Relaxed structures from a DFT study of a Si dangling bond (backed by three Si) near the interface of SiO2 on Si0.75Ge0.25(001) strained to Si

They can include metastable forms and reference structures, such as a clean host or a free molecule. Learned potentials proposed many of the starting structures, and made any amorphous part.

A reaction's end (Ge20H8O69Si113), relaxed in r2SCAN:
210
Lattice="10.8886 0 0 0 10.8886 0 0.5327 0.1803 30.2467" pbc="T T T"
O 2.846 8.163 0.152
O 8.57 2.458 0.378
Si 4.428 4.141 0.605
Si 1.68 7.079 0.614
Si 3.974 9.279 0.635
Si 1.329 1.247 0.728
Si 7.309 1.478 0.793
Si 7.514 7.319 0.783
Si 9.174 9.074 0.762
Si 9.555 3.685 0.897
Si 2.845 5.397 1.863
Si 5.624 8.154 1.944
Si 5.741 2.778 2.009
Si 8.399 5.463 1.995
Si 0.134 8.19 1.983
Si 2.87 10.886 1.979
Si 8.301 10.77 2.147
Si 0.15 2.562 2.247
Si 4.271 1.397 3.298
Si 4.237 6.75 3.273
Si 1.57 4.052 3.362
Si 7.039 4.123 3.408
Si 9.75 6.778 3.395
Si 1.507 9.533 3.364
Si 6.872 9.483 3.447
Si 9.642 1.239 3.53
Si 2.942 2.731 4.728
Si 2.905 8.149 4.669
Si 8.334 8.141 4.738
Si 8.346 2.725 4.789
Ge 0.188 5.389 4.784
Ge 5.57 5.42 4.753
Ge 5.538 10.893 4.787
Ge 0.155 10.794 4.86
Si 4.184 9.487 6.148
Ge 1.558 1.375 6.157
Ge 6.963 1.382 6.185
Si 9.694 4.036 6.188
Si 4.238 4.054 6.177
Ge 1.576 6.815 6.152
Ge 6.975 6.806 6.168
Si 9.643 9.448 6.208
Si 8.335 5.4 7.539
Si 5.574 8.177 7.535
Si 2.872 10.853 7.544
Si 0.162 2.705 7.565
Si 5.588 2.731 7.567
Si 2.906 5.423 7.556
Si 0.148 8.13 7.55
Si 8.324 10.862 7.558
Si 4.212 1.362 8.883
Si 9.668 1.352 8.925
Si 1.541 4.052 8.906
Si 6.981 4.06 8.919
Si 4.235 6.815 8.922
Si 9.679 6.769 8.896
Si 1.505 9.497 8.903
Si 6.942 9.517 8.906
Si 8.319 8.144 10.231
Si 2.907 2.722 10.282
Si 8.33 2.725 10.308
Ge 5.601 5.423 10.302
Ge 11.029 5.384 10.286
Si 2.876 8.183 10.289
Ge 11.02 10.844 10.308
Ge 5.548 10.892 10.282
Ge 1.554 1.359 11.693
Ge 6.91 1.401 11.714
Si 9.678 4.049 11.72
Si 4.239 4.057 11.704
Ge 1.534 6.779 11.687
Ge 6.997 6.819 11.711
Si 9.616 9.46 11.654
Si 4.186 9.554 11.697
Si 10.954 8.094 13.017
Si 5.573 8.223 13.011
Si 8.24 10.808 12.996
Si 11.059 2.706 13.064
Si 2.931 5.42 13.081
Si 8.354 5.42 13.11
Si 2.877 10.893 13.148
Si 5.554 2.772 13.171
Si 9.617 1.278 14.258
Si 1.433 9.422 14.327
Si 1.571 4.05 14.423
Si 4.281 6.877 14.387
Si 6.893 9.518 14.441
Si 6.988 4.128 14.515
Si 9.661 6.796 14.509
Si 4.198 1.415 14.572
Si 10.908 10.745 15.593
Si 8.385 2.644 15.708
Si 2.816 8.152 15.715
Ge 11.106 5.413 15.824
Si 8.282 8.212 15.818
Ge 5.781 5.734 15.859
Ge 5.594 10.914 15.913
Si 3.038 2.967 15.962
O 1.081 0.895 16.293
Si 10.082 3.626 16.981
Si 4.217 4.598 17.1
Si 1.823 6.572 17.142
Si 3.965 9.616 17.098
Si 9.428 9.754 17.104
Si 7.31 1.16 17.164
Si 0.809 2.012 17.437
O 2.322 2.618 17.46
Ge 6.943 7.181 17.517
O 3.036 5.602 17.667
O 8.377 10.901 17.662
H 3.033 10.543 17.798
H 9.649 3.991 18.342
O 5.026 3.979 18.37
O 10.001 8.966 18.425
O 6.814 2.013 18.465
O 1.108 7.209 18.459
Si 5.34 8.575 18.622
O 11.167 1.214 18.742
Si 6.327 3.406 19.129
O 7.553 4.476 19.178
O 9.592 6.424 19.22
Si 10.635 7.678 19.187
Si 8.009 6.033 19.4
O 5.93 9.869 19.47
O 4.742 7.547 19.764
Si 10.898 1.271 20.331
O 5.843 3.104 20.625
O 9.313 1.217 20.718
O 11.039 8.167 20.675
O 0.652 2.648 20.844
O 0.696 10.821 20.947
O 4.627 0.8 21.034
O 7.728 6.348 20.983
Si 5.63 10.425 20.969
O 3.238 3.001 21.21
Si 4.542 7.683 21.371
Si 4.686 2.361 21.468
O 1.558 5.007 21.585
Si 10.938 9.488 21.606
O 7.029 10.917 21.586
O 3.01 7.305 21.72
Si 8.584 0.296 21.85
Si 1.758 3.388 21.751
O 4.934 9.205 21.791
O 9.361 9.764 21.878
O 5.48 6.66 22.19
Si 6.982 6.114 22.41
Si 2.277 6.11 22.527
O 6.966 4.552 22.858
O 5.149 2.562 23.01
O 0.824 9.23 22.992
O 8.715 1.027 23.279
O 1.483 2.864 23.253
O 3.399 5.264 23.331
O 1.269 6.729 23.624
O 7.64 6.964 23.62
Si 6.157 3.53 23.833
H 1.942 3.261 24
Si 0.617 8.115 24.14
O 9.942 7.876 24.354
Si 8.053 1.243 24.731
O 7.142 2.583 24.695
O 5.302 4.435 24.873
Si 3.864 5.162 24.865
Si 8.575 7.263 24.904
O 7.174 10.813 25.127
O 2.721 4.225 25.545
O 3.955 6.638 25.509
O 1.258 8.621 25.516
O 8.885 5.874 25.697
O 9.267 1.487 25.77
O 7.924 8.369 25.905
O 5.405 8.865 25.913
H 2.684 10.666 25.978
Si 6.857 9.573 26.133
O 0.696 2.741 26.404
Si 4.455 7.732 26.6
Si 2.049 9.506 26.613
Si 1.989 3.605 26.847
Si 10.094 2.288 26.896
O 9.276 3.661 27.245
Si 8.933 5.256 27.195
O 3.186 8.511 27.231
O 3.061 2.65 27.594
O 5.228 4.173 27.615
O 6.902 10.209 27.631
O 5.24 6.889 27.739
O 1.573 4.844 27.786
O 7.466 5.532 27.809
O 1.024 10.029 27.752
O 5.34 1.463 27.985
O 10.097 6.039 28.038
O 10.292 1.242 28.126
Si 4.531 2.84 28.243
Si 5.919 5.512 28.245
Si 6.154 0.255 28.722
Si 0.541 5.53 28.823
Si 10.983 10.822 28.811
O 9.902 9.781 29.44
O 1.357 6.722 29.554
H 7.76 7.237 29.599
O 5.131 10.201 29.556
O 7.246 0.959 29.683
H 7.966 4.093 29.678
O 4.425 3.143 29.831
O 10.951 4.395 29.862
O 5.684 5.437 29.86
H 2.397 2.394 30.016
H 7.804 4.732 30.011
O 0.957 0.377 30.099

A reaction's end (Ge20H8O69Si113), relaxed in r2SCAN:
210
Lattice="10.8886 0 0 0 10.8886 0 0.5327 0.1803 30.2467" pbc="T T T"
O 2.824 8.199 0.153
O 8.344 2.704 0.251
Si 4.422 4.113 0.633
Si 1.669 7.099 0.597
Si 3.946 9.323 0.624
Si 1.307 1.321 0.744
Si 7.263 1.559 0.759
Si 9.458 3.772 0.845
Si 7.478 7.39 0.76
Si 9.174 9.117 0.771
Si 2.827 5.412 1.844
Si 5.595 8.208 1.937
Si 2.844 0.045 1.975
Si 8.338 5.528 1.964
Si 0.119 8.202 1.98
Si 5.7 2.769 2.052
Si 8.302 10.856 2.108
Si 0.053 2.618 2.21
Si 4.232 1.408 3.329
Si 1.515 4.082 3.33
Si 4.218 6.777 3.255
Si 1.489 9.559 3.35
Si 7.016 4.153 3.395
Si 9.713 6.806 3.38
Si 6.86 9.553 3.412
Si 9.62 1.279 3.537
Si 2.889 2.763 4.713
Ge 5.546 5.448 4.741
Si 2.886 8.173 4.655
Si 8.307 8.188 4.711
Si 8.32 2.761 4.788
Ge 0.152 5.418 4.77
Ge 0.137 10.819 4.848
Ge 5.52 10.914 4.794
Ge 1.548 6.841 6.135
Ge 6.954 6.841 6.146
Si 4.165 9.502 6.143
Ge 1.531 1.399 6.153
Ge 6.939 1.413 6.182
Si 4.202 4.082 6.157
Si 9.673 4.063 6.185
Si 9.619 9.477 6.194
Si 2.879 5.449 7.542
Si 8.311 5.432 7.524
Si 5.553 8.195 7.529
Si 11.012 8.155 7.536
Si 2.853 10.874 7.534
Si 8.302 10.887 7.548
Si 0.136 2.727 7.56
Si 5.555 2.759 7.553
Si 4.191 1.382 8.874
Si 9.646 1.371 8.919
Si 1.522 4.072 8.896
Si 6.956 4.085 8.902
Si 4.213 6.832 8.912
Si 9.659 6.792 8.885
Si 1.484 9.517 8.89
Si 6.924 9.536 8.896
Si 8.301 8.163 10.222
Si 2.887 2.739 10.273
Si 8.305 2.746 10.294
Ge 5.578 5.439 10.293
Ge 11.009 5.403 10.273
Si 2.855 8.201 10.276
Ge 5.53 10.91 10.271
Ge 11 10.861 10.299
Si 9.599 9.474 11.648
Ge 1.536 1.373 11.683
Ge 6.895 1.416 11.705
Si 4.223 4.068 11.696
Si 9.66 4.064 11.706
Ge 1.517 6.793 11.675
Ge 6.981 6.832 11.699
Si 4.168 9.568 11.684
Si 10.938 8.104 13.009
Si 5.558 8.235 12.998
Si 8.226 10.824 12.989
Si 11.04 2.718 13.052
Si 2.912 5.432 13.069
Si 8.337 5.43 13.098
Si 2.86 10.904 13.136
Si 5.539 2.781 13.164
Si 9.607 1.289 14.256
Si 1.419 9.432 14.317
Si 1.554 4.058 14.409
Si 4.267 6.887 14.372
Si 6.879 9.527 14.429
Si 6.977 4.134 14.506
Si 9.647 6.8 14.5
Si 4.185 1.418 14.563
Si 10.896 10.75 15.591
Si 8.372 2.65 15.707
Si 2.804 8.159 15.702
Ge 11.09 5.412 15.818
Ge 5.766 5.739 15.841
Si 8.269 8.218 15.804
Si 3.023 2.972 15.944
Ge 5.578 10.914 15.907
O 1.073 0.884 16.307
Si 10.077 3.618 16.982
Si 4.205 4.601 17.081
Si 1.813 6.575 17.123
Si 3.955 9.61 17.098
Si 9.415 9.753 17.097
Si 7.295 1.157 17.155
Si 0.809 2.008 17.445
O 2.317 2.625 17.446
Ge 6.931 7.18 17.495
O 3.027 5.606 17.651
O 8.367 10.902 17.654
H 3.025 10.537 17.802
O 5.011 3.973 18.348
H 9.656 3.984 18.346
O 1.105 7.216 18.441
O 9.992 8.966 18.418
O 6.792 1.999 18.459
Si 5.335 8.564 18.618
O 11.197 1.222 18.769
Si 6.313 3.402 19.107
O 7.545 4.465 19.13
O 9.589 6.415 19.181
Si 10.629 7.672 19.169
Si 8.006 6.02 19.357
O 5.93 9.859 19.459
O 4.75 7.536 19.767
Si 10.913 1.252 20.356
O 5.837 3.12 20.61
O 9.322 1.196 20.719
O 11.035 8.139 20.664
O 0.662 2.622 20.9
O 7.726 6.324 20.939
O 4.631 0.803 21.009
Si 5.628 10.423 20.954
O 0.69 10.788 20.968
O 3.249 2.997 21.241
Si 4.558 7.678 21.376
Si 4.702 2.357 21.465
Si 10.921 9.449 21.607
O 7.025 10.917 21.574
O 1.569 4.989 21.652
O 3.033 7.281 21.735
Si 8.584 0.266 21.837
Si 1.771 3.367 21.799
O 4.927 9.21 21.782
O 9.338 9.721 21.848
O 5.519 6.681 22.202
Si 7.014 6.101 22.382
Si 2.317 6.094 22.57
O 6.98 4.542 22.84
O 5.197 2.531 23
O 0.772 9.184 23.009
O 8.738 0.966 23.277
O 1.515 2.832 23.3
O 3.46 5.259 23.355
O 7.745 6.937 23.555
O 1.338 6.725 23.686
Si 6.202 3.506 23.822
H 1.974 3.235 24.044
Si 0.655 8.098 24.196
O 10.007 7.789 24.506
Si 8.084 1.213 24.726
O 7.211 2.575 24.672
O 5.348 4.381 24.886
Si 3.92 5.125 24.888
Si 8.57 7.22 24.914
O 7.159 10.819 25.136
O 1.345 8.68 25.52
O 2.761 4.195 25.55
O 4.034 6.579 25.567
O 8.74 5.83 25.746
O 9.316 1.427 25.752
O 7.847 8.345 25.827
O 5.37 8.875 25.961
Si 6.836 9.569 26.127
H 2.887 10.6 26.083
O 0.753 2.7 26.393
Si 4.516 7.675 26.661
Si 2.161 9.473 26.674
Si 10.148 2.24 26.868
Si 2.038 3.566 26.852
H 10.145 8.609 26.893
O 9.333 3.608 27.199
Si 8.964 5.189 27.218
O 3.213 8.39 27.305
H 9.792 8.502 27.531
O 3.115 2.614 27.589
O 5.272 4.173 27.645
O 6.927 10.183 27.635
O 1.643 4.791 27.82
O 5.395 6.856 27.761
O 1.158 10.05 27.807
O 10.178 5.996 27.95
O 5.39 1.461 27.958
O 7.592 5.375 28.044
O 10.34 1.214 28.112
Si 4.575 2.827 28.246
Si 6.011 5.463 28.323
Si 6.165 0.241 28.709
Si 0.59 5.524 28.798
Si 11.051 10.821 28.821
O 1.376 6.741 29.517
O 9.96 9.792 29.451
O 5.107 10.21 29.527
H 7.734 7.338 29.569
O 7.236 0.935 29.696
O 4.451 3.115 29.837
O 10.951 4.44 29.867
O 5.765 5.379 29.931
H 2.373 2.476 30.036
O 0.979 0.416 30.12

A reaction's end (Ge20H8O69Si113), relaxed in r2SCAN:
210
Lattice="10.8886 0 0 0 10.8886 0 0.5327 0.1803 30.2467" pbc="T T T"
O 2.81 8.17 0.171
O 8.331 2.675 0.269
Si 1.655 7.071 0.615
Si 3.933 9.295 0.641
Si 4.409 4.084 0.651
Si 1.294 1.292 0.762
Si 7.25 1.53 0.777
Si 7.464 7.361 0.778
Si 9.16 9.089 0.789
Si 9.444 3.743 0.864
Si 2.814 5.384 1.862
Si 2.831 0.017 1.993
Si 8.325 5.499 1.981
Si 0.105 8.174 1.998
Si 5.582 8.18 1.954
Si 5.687 2.741 2.07
Si 8.289 10.827 2.126
Si 0.04 2.59 2.228
Si 4.219 1.379 3.347
Si 1.502 4.053 3.348
Si 4.205 6.749 3.272
Si 7.003 4.125 3.413
Si 9.7 6.778 3.398
Si 1.476 9.53 3.367
Si 6.847 9.524 3.429
Si 9.607 1.25 3.554
Si 2.876 2.735 4.731
Si 2.873 8.145 4.673
Si 8.294 8.159 4.729
Si 8.306 2.732 4.806
Ge 0.139 5.389 4.788
Ge 5.533 5.419 4.758
Ge 5.507 10.885 4.812
Ge 0.124 10.791 4.865
Ge 1.518 1.37 6.171
Ge 6.926 1.385 6.2
Si 9.66 4.034 6.203
Si 4.189 4.053 6.175
Ge 1.535 6.813 6.152
Ge 6.941 6.812 6.163
Si 9.606 9.448 6.212
Si 4.152 9.474 6.161
Si 8.298 5.404 7.542
Si 5.54 8.166 7.547
Si 5.542 2.731 7.571
Si 11.011 2.698 7.578
Si 2.866 5.42 7.56
Si 10.999 8.127 7.553
Si 2.84 10.846 7.552
Si 8.288 10.859 7.566
Si 9.633 1.342 8.937
Si 4.178 1.354 8.892
Si 1.509 4.043 8.913
Si 6.943 4.057 8.92
Si 4.199 6.803 8.93
Si 9.646 6.764 8.902
Si 1.471 9.489 8.908
Si 6.91 9.508 8.914
Si 8.288 8.135 10.24
Si 2.874 2.711 10.291
Si 8.292 2.718 10.312
Ge 5.565 5.411 10.311
Ge 10.996 5.374 10.291
Si 2.842 8.172 10.294
Ge 10.987 10.832 10.317
Ge 5.517 10.882 10.289
Ge 1.523 1.344 11.701
Ge 6.882 1.388 11.723
Si 4.21 4.04 11.714
Si 9.647 4.035 11.724
Ge 1.504 6.765 11.693
Ge 6.968 6.804 11.717
Si 9.586 9.446 11.666
Si 4.155 9.539 11.702
Si 10.925 8.075 13.027
Si 5.545 8.207 13.016
Si 8.213 10.796 13.007
Si 11.027 2.689 13.069
Si 2.9 5.403 13.087
Si 8.324 5.402 13.116
Si 5.526 2.753 13.182
Si 2.848 10.876 13.154
Si 9.594 1.261 14.274
Si 1.406 9.403 14.335
Si 1.542 4.029 14.427
Si 4.254 6.858 14.39
Si 6.866 9.499 14.447
Si 6.964 4.106 14.523
Si 9.634 6.772 14.518
Si 4.172 1.39 14.581
Si 10.883 10.722 15.608
Si 8.359 2.622 15.725
Si 2.791 8.13 15.72
Ge 11.077 5.383 15.836
Si 8.256 8.189 15.821
Ge 5.753 5.711 15.859
Ge 5.565 10.885 15.925
Si 3.01 2.944 15.962
O 1.06 0.855 16.325
Si 10.064 3.59 17
Si 4.192 4.573 17.099
Si 1.8 6.547 17.141
Si 3.942 9.582 17.116
Si 9.403 9.725 17.114
Si 7.282 1.128 17.172
Si 0.796 1.979 17.463
O 2.304 2.596 17.464
Ge 6.918 7.152 17.513
O 3.014 5.577 17.669
O 8.354 10.874 17.672
H 3.012 10.509 17.819
O 4.998 3.945 18.365
H 9.643 3.956 18.364
O 9.979 8.938 18.436
O 6.779 1.971 18.477
O 1.092 7.188 18.459
Si 5.322 8.536 18.636
O 11.183 1.194 18.787
Si 6.3 3.374 19.125
O 7.532 4.437 19.148
O 9.576 6.387 19.199
Si 10.616 7.644 19.187
Si 7.993 5.992 19.375
O 5.917 9.831 19.477
O 4.737 7.508 19.785
Si 10.899 1.225 20.374
O 5.824 3.093 20.628
O 9.309 1.169 20.737
O 11.022 8.112 20.681
O 0.649 2.594 20.916
O 4.618 0.775 21.027
O 7.712 6.295 20.957
Si 5.614 10.395 20.972
O 0.676 10.76 20.985
O 3.235 2.97 21.258
Si 4.545 7.65 21.394
Si 4.689 2.33 21.482
Si 10.907 9.421 21.625
O 7.011 10.89 21.591
O 1.556 4.961 21.67
Si 1.758 3.339 21.816
O 3.02 7.253 21.753
O 4.913 9.182 21.799
Si 8.57 0.238 21.854
O 9.324 9.693 21.865
O 5.506 6.654 22.22
Si 7.001 6.073 22.399
Si 2.304 6.066 22.587
O 6.966 4.515 22.858
O 5.183 2.504 23.018
O 0.758 9.157 23.027
O 8.725 0.937 23.295
O 1.503 2.803 23.316
O 3.446 5.231 23.373
O 7.732 6.909 23.573
O 1.324 6.698 23.703
Si 6.188 3.478 23.84
H 1.961 3.206 24.061
Si 0.642 8.071 24.213
O 9.994 7.761 24.525
Si 8.07 1.185 24.743
O 7.197 2.546 24.689
O 5.335 4.354 24.904
Si 3.906 5.096 24.906
Si 8.557 7.192 24.932
O 7.145 10.79 25.154
O 1.333 8.653 25.538
O 2.747 4.167 25.568
O 4.02 6.551 25.586
O 9.302 1.399 25.77
O 8.726 5.803 25.765
O 7.833 8.317 25.845
O 5.356 8.847 25.979
Si 6.822 9.541 26.145
H 2.874 10.573 26.101
O 0.74 2.671 26.41
Si 4.503 7.646 26.679
Si 2.147 9.446 26.692
Si 10.134 2.212 26.886
Si 2.024 3.537 26.87
H 10.135 8.571 26.914
O 9.319 3.579 27.217
Si 8.95 5.161 27.236
O 3.2 8.363 27.323
H 9.775 8.477 27.55
O 3.101 2.585 27.607
O 5.257 4.145 27.663
O 6.913 10.155 27.653
O 1.629 4.762 27.837
O 5.381 6.829 27.779
O 1.144 10.023 27.824
O 5.376 1.433 27.977
O 10.164 5.967 27.968
O 10.327 1.186 28.13
O 7.578 5.346 28.062
Si 4.561 2.799 28.265
Si 5.997 5.435 28.341
Si 6.151 0.212 28.727
Si 0.576 5.495 28.817
Si 11.037 10.793 28.839
O 1.363 6.713 29.535
O 9.946 9.764 29.469
O 5.093 10.182 29.545
H 7.721 7.309 29.587
O 7.222 0.907 29.714
O 4.437 3.087 29.855
O 10.938 4.411 29.885
O 5.751 5.351 29.949
O 0.965 0.387 30.138
H 2.36 2.447 30.055

A reaction's end (Ge20H8O69Si113), relaxed in HSE06:
210
Lattice="10.8886 0 0 0 10.8886 0 0.5327 0.1803 30.2467" pbc="T T T"
O 2.831 8.192 0.18
O 8.34 2.707 0.281
Si 4.429 4.121 0.642
Si 1.677 7.093 0.618
Si 3.95 9.317 0.646
Si 1.312 1.311 0.757
Si 7.263 1.559 0.775
Si 7.488 7.39 0.79
Si 9.186 9.12 0.786
Si 9.457 3.77 0.869
Si 2.839 5.415 1.863
Si 2.839 0.033 1.993
Si 8.341 5.526 1.989
Si 0.123 8.196 1.994
Si 5.601 8.205 1.955
Si 5.697 2.767 2.061
Si 8.305 10.854 2.119
Si 0.058 2.611 2.22
Si 4.229 1.405 3.336
Si 1.522 4.077 3.336
Si 4.224 6.778 3.27
Si 7.014 4.148 3.406
Si 9.717 6.805 3.394
Si 1.491 9.549 3.365
Si 6.866 9.55 3.421
Si 9.621 1.277 3.546
Si 2.892 2.76 4.72
Si 2.891 8.17 4.667
Si 8.311 8.187 4.718
Si 8.321 2.759 4.794
Ge 0.158 5.412 4.775
Ge 5.547 5.444 4.751
Ge 5.521 10.913 4.798
Ge 0.137 10.815 4.856
Ge 1.552 6.836 6.141
Si 4.168 9.501 6.149
Ge 1.532 1.397 6.158
Ge 6.941 1.411 6.186
Si 4.202 4.078 6.164
Si 9.675 4.06 6.188
Ge 6.957 6.839 6.151
Si 9.619 9.474 6.201
Si 2.881 5.445 7.547
Si 8.315 5.428 7.525
Si 5.554 8.194 7.532
Si 11.013 8.152 7.537
Si 2.855 10.871 7.536
Si 0.135 2.725 7.562
Si 5.556 2.758 7.555
Si 8.303 10.885 7.551
Si 4.192 1.381 8.872
Si 9.645 1.37 8.917
Si 1.522 4.069 8.894
Si 6.959 4.083 8.899
Si 4.212 6.832 8.911
Si 9.659 6.791 8.882
Si 1.485 9.514 8.887
Si 6.925 9.534 8.895
Si 8.302 8.161 10.216
Si 2.888 2.737 10.267
Si 8.304 2.744 10.289
Ge 5.58 5.437 10.287
Ge 11.01 5.403 10.27
Si 2.854 8.199 10.272
Ge 5.532 10.909 10.268
Ge 11.001 10.858 10.292
Si 9.599 9.471 11.64
Ge 1.538 1.37 11.674
Ge 6.895 1.416 11.703
Si 4.222 4.066 11.686
Si 9.657 4.063 11.697
Ge 1.517 6.793 11.673
Ge 6.98 6.832 11.692
Si 4.165 9.568 11.676
Si 11.038 2.717 13.036
Si 10.936 8.107 13.003
Si 5.553 8.235 12.985
Si 8.229 10.818 12.98
Si 2.916 5.428 13.059
Si 8.335 5.428 13.086
Si 2.86 10.901 13.128
Si 5.533 2.781 13.155
Si 9.611 1.288 14.239
Si 1.42 9.434 14.31
Si 1.552 4.054 14.389
Si 4.265 6.886 14.359
Si 6.874 9.524 14.413
Si 6.973 4.134 14.489
Si 9.64 6.802 14.484
Si 4.179 1.417 14.551
Si 10.891 10.75 15.578
Si 8.37 2.647 15.677
Si 2.805 8.156 15.689
Ge 11.089 5.412 15.788
Ge 5.766 5.741 15.827
Si 8.252 8.209 15.788
Si 3.011 2.97 15.928
Ge 5.575 10.911 15.889
O 1.054 0.868 16.326
Si 10.069 3.621 16.947
Si 7.295 1.16 17.129
Si 4.197 4.598 17.059
Si 1.809 6.57 17.102
Si 3.957 9.607 17.084
Si 9.401 9.747 17.066
Si 0.796 2.015 17.438
O 2.303 2.627 17.423
Ge 6.925 7.176 17.493
O 3.021 5.602 17.626
O 8.364 10.903 17.621
H 3.025 10.534 17.781
O 5.013 3.974 18.319
H 9.631 4.003 18.301
O 6.796 2.012 18.425
O 1.09 7.208 18.413
O 9.984 8.954 18.378
Si 5.328 8.566 18.615
O 11.184 1.269 18.78
Si 6.307 3.403 19.087
O 7.537 4.468 19.129
Si 10.623 7.674 19.144
O 9.582 6.421 19.179
Si 8.005 6.017 19.36
O 5.919 9.859 19.455
O 4.745 7.543 19.766
Si 10.905 1.274 20.365
O 5.818 3.112 20.582
O 11.038 8.163 20.627
O 9.318 1.212 20.735
O 0.653 2.633 20.925
O 7.735 6.313 20.944
Si 5.625 10.422 20.949
O 4.627 0.798 21.005
O 0.684 10.803 20.955
O 3.24 2.99 21.246
Si 4.564 7.683 21.374
Si 4.696 2.353 21.452
Si 10.918 9.46 21.582
O 7.024 10.914 21.559
O 1.576 4.989 21.673
O 3.044 7.276 21.736
Si 8.579 0.264 21.833
Si 1.772 3.369 21.815
O 4.926 9.213 21.779
O 9.336 9.724 21.821
O 5.535 6.698 22.196
Si 7.021 6.104 22.385
Si 2.324 6.101 22.578
O 6.966 4.549 22.844
O 5.202 2.529 22.98
O 0.762 9.188 22.984
O 8.729 0.936 23.284
O 1.525 2.832 23.314
O 3.461 5.271 23.371
O 7.756 6.928 23.564
O 1.344 6.745 23.683
Si 6.194 3.499 23.814
H 1.968 3.244 24.059
Si 0.655 8.117 24.181
O 10.012 7.799 24.502
Si 8.082 1.212 24.727
O 7.208 2.57 24.652
O 5.332 4.351 24.887
Si 3.92 5.119 24.899
Si 8.581 7.23 24.918
O 7.157 10.83 25.163
O 1.347 8.715 25.496
O 2.749 4.21 25.563
O 4.06 6.569 25.577
O 9.316 1.447 25.743
O 8.759 5.851 25.762
O 7.858 8.361 25.823
O 5.381 8.867 25.979
Si 6.839 9.573 26.143
H 2.899 10.612 26.092
O 0.757 2.699 26.407
Si 4.52 7.669 26.669
Si 2.162 9.482 26.664
Si 10.148 2.244 26.868
Si 2.037 3.57 26.864
H 10.145 8.593 26.912
O 9.34 3.615 27.2
Si 8.972 5.196 27.227
O 3.206 8.386 27.285
O 3.124 2.627 27.594
H 9.805 8.475 27.557
O 5.291 4.168 27.659
O 6.915 10.185 27.651
O 1.634 4.781 27.84
O 5.385 6.851 27.779
O 1.156 10.049 27.798
O 5.382 1.461 27.991
O 7.595 5.386 28.043
O 10.181 5.992 27.975
O 10.333 1.202 28.099
Si 4.579 2.834 28.261
Si 6.018 5.464 28.333
Si 6.163 0.241 28.731
Si 0.591 5.517 28.822
Si 11.055 10.821 28.815
O 1.388 6.724 29.543
O 9.978 9.792 29.468
H 7.745 7.325 29.603
O 5.117 10.211 29.559
O 7.235 0.938 29.713
O 4.441 3.138 29.845
O 10.947 4.444 29.895
O 5.779 5.378 29.94
O 0.991 0.433 30.1
H 2.41 2.471 30.076
